Relaxed surfaces of Cu2BiBS4 (I-4)

Miller indices refer to the conventional cell with roughly a = 5.4 Å, c = 10.3 Å. A slab's termination, or an adsorbate's site, needn't be the most stable one. Unless it was free, the lattice is the bulk crystal's, which may come from another functional.

A (102) slab (6 B, 6 Bi, 12 Cu and 24 S atoms), relaxed in r2SCAN with the first 16 atoms held:
48
Lattice="5.2869 0 0 0 15.1053 0 0 0 24.5476" pbc="T T F"
S 3.963 5.859 11.006
Bi 0 0.151 11.455
Cu 0 3.927 11.455
Cu 0 7.704 11.455
B 0 11.48 11.455
S 3.967 12.92 11.507
S 3.614 2.24 11.654
S 4.316 9.795 11.652
S 1.32 11.561 12.893
B 2.643 2.077 13.342
Bi 2.643 5.853 13.342
Cu 2.643 9.63 13.342
Cu 2.643 13.406 13.342
S 1.323 3.517 13.395
S 1.673 0.392 13.539
S 0.971 7.943 13.542
S 4.409 9.633 7.351
Bi 0.237 4.029 7.532
S 4.095 13.822 7.687
S 4.161 1.795 7.884
S 3.612 5.798 7.88
Cu 4.763 11.719 8.134
B 5.042 0.156 8.211
Cu 5.017 7.658 8.241
S 1.387 0.161 9.053
Bi 2.802 9.645 9.384
Cu 2.692 13.288 9.539
Cu 2.557 2.042 9.576
B 2.67 5.732 9.58
S 1.462 7.223 9.624
S 1.545 4.075 9.737
S 0.98 11.742 9.829
S 3.963 2.229 14.781
Cu 0.04 0.359 15.142
S 3.983 9.298 15.177
Cu 0.519 4.339 15.342
B 0.023 7.822 15.275
S 3.893 13.62 15.276
Bi 0.281 11.349 15.354
S 4.381 6.116 15.475
Cu 2.346 6.044 16.564
Cu 2.331 9.928 16.609
B 2.622 13.537 16.61
S 1.149 7.999 16.777
S 1.556 15.027 17.021
Bi 3.106 2.101 17.197
S 1.484 4.045 17.316
S 2.241 12.03 17.524

A (102) slab (12 B, 12 Bi, 24 Cu and 48 S atoms), relaxed in r2SCAN with the first 34 atoms held:
96
Lattice="5.2869 0 0 0 30.2106 0 0 0 25.7867" pbc="T T F"
S 3.963 5.859 11.006
S 3.963 20.964 11.006
Bi 0 0.151 11.455
Cu 0 3.927 11.455
Cu 0 7.704 11.455
B 0 11.48 11.455
S 3.967 12.92 11.507
Bi 0 15.256 11.455
Cu 0 19.033 11.455
Cu 0 22.809 11.455
B 0 26.585 11.455
S 3.967 28.025 11.507
S 3.614 2.24 11.654
S 4.316 9.795 11.652
S 3.614 17.346 11.654
S 4.316 24.901 11.652
S 1.32 11.561 12.893
S 1.32 26.666 12.893
B 2.643 2.077 13.342
Bi 2.643 5.853 13.342
Cu 2.643 9.63 13.342
Cu 2.643 13.406 13.342
B 2.643 17.182 13.342
Bi 2.643 20.959 13.342
Cu 2.643 24.735 13.342
Cu 2.643 28.511 13.342
S 1.323 3.517 13.395
S 1.323 18.622 13.395
S 1.673 0.392 13.539
S 0.971 7.943 13.542
S 1.673 15.498 13.539
S 0.971 23.048 13.542
S 3.963 2.158 14.781
S 3.963 17.263 14.781
S 4.431 9.671 7.346
Bi 0.293 4.172 7.513
Bi 0.244 19.165 7.52
S 4.167 29.192 7.476
S 4.101 13.848 7.702
S 4.252 1.966 7.912
S 3.612 5.861 7.882
S 4.162 16.929 7.913
S 3.687 20.976 7.872
B 5.137 0.32 8.135
Cu 4.779 11.752 8.134
B 5.038 15.296 8.227
Cu 5.041 7.71 8.256
Cu 5.074 22.548 8.664
Cu 4.694 27.479 8.667
S 1.451 0.185 9.053
S 1.39 15.329 9.067
Bi 3.739 24.748 9.053
Bi 2.811 9.676 9.375
Cu 2.682 13.338 9.545
Cu 2.593 2.083 9.576
B 2.677 5.758 9.588
S 1.471 7.254 9.641
Cu 2.531 17.249 9.58
B 2.707 20.968 9.563
S 1.56 4.108 9.734
S 1.55 19.325 9.723
S 1.726 22.613 9.663
Cu 2.417 28.324 9.717
S 0.988 11.765 9.835
S 0.967 26.512 9.83
Cu 0.071 0.226 15.18
S 3.982 9.285 15.181
Cu 0.057 15.414 15.161
S 4.031 24.5 15.165
S 3.869 28.623 15.202
Cu 0.532 4.329 15.348
B 0.026 7.808 15.275
S 3.885 13.585 15.28
Cu 0.531 19.486 15.333
B 0.056 22.957 15.276
Bi 0.332 26.533 15.342
Bi 0.286 11.328 15.354
S 4.386 6.099 15.472
S 4.383 21.267 15.478
Cu 2.349 6.018 16.567
Cu 2.334 9.911 16.622
B 2.622 13.51 16.622
Cu 2.354 21.152 16.573
Cu 2.4 25.01 16.659
S 1.153 7.98 16.776
S 1.166 23.122 16.789
B 2.929 28.699 16.871
S 1.554 15.003 17.03
S 1.614 30.109 17.037
Bi 3.124 2.07 17.219
Bi 3.102 17.191 17.192
S 1.497 4.017 17.316
S 1.493 19.155 17.303
S 2.243 12.01 17.544
S 2.306 27.029 17.71
S 4.002 28.14 18.306

A (101) slab (3 B, 3 Bi, 6 Cu and 12 S atoms), relaxed in r2SCAN with the first 8 atoms held:
24
Lattice="5.2869 0 0 -2.6434 6.0066 0 0 0 27.9824" pbc="T T F"
S 0.971 0.883 11.977
Bi 0 4.843 12.445
S 3.967 2.642 13.229
B 0 1.258 13.631
S 1.673 5.728 14.348
Cu 2.643 3.68 14.818
S 1.32 1.788 14.972
Cu 2.643 0.095 16.005
S 0.956 2.958 7.335
Bi 2.914 1.256 7.535
S -1.009 5.156 8.514
B 0.146 3.59 8.943
S 4.222 2.055 9.621
Cu 0.055 0.018 10.008
S 1.443 4.081 10.288
Cu 2.648 2.387 11.327
S -1.528 4.483 16.746
Bi 0.282 2.515 17.33
S 4.113 0.379 17.759
B 2.876 5.057 18.412
Cu 2.554 1.465 18.939
S 2.097 3.586 19.408
Cu 0.23 4.576 19.781
S -1.447 5.923 19.791

A (103) slab (4 B, 4 Bi, 8 Cu and 16 S atoms), relaxed in r2SCAN with the first 13 atoms held:
32
Lattice="5.2869 0 0 -2.6434 9.5907 0 0 0 25.7481" pbc="T T F"
S 3.967 0.732 10.676
Bi 0 3.033 11.085
S 3.614 5.042 11.692
Cu 0 6.736 11.828
S -1.323 8.718 11.768
Cu 2.643 0.848 12.572
S 1.673 2.86 13.177
B 2.643 4.55 13.315
S 1.323 5.952 13.65
Bi 2.643 8.252 14.058
S 3.614 0.671 14.665
S 3.963 4.346 14.741
Cu 0 2.364 14.802
S 4.128 2.389 7.374
S -1.111 5.468 7.922
B -0.293 3.772 8.012
Bi 0.233 7.731 7.999
S -1.692 9.352 8.678
Cu 2.488 1.544 8.832
S 1.378 3.615 8.831
Cu 2.597 5.361 9.611
S 1.555 7.286 10.165
B 2.659 8.936 10.348
Cu 0.149 6.097 15.623
S -1.002 8.094 16.166
B 2.641 0.206 16.316
S 1.501 1.856 16.514
Bi 3.115 3.925 17.16
Cu 2.293 7.763 17.251
S 1.364 5.71 17.498
Cu -0.124 1.213 17.654
S 0.927 9.469 17.942
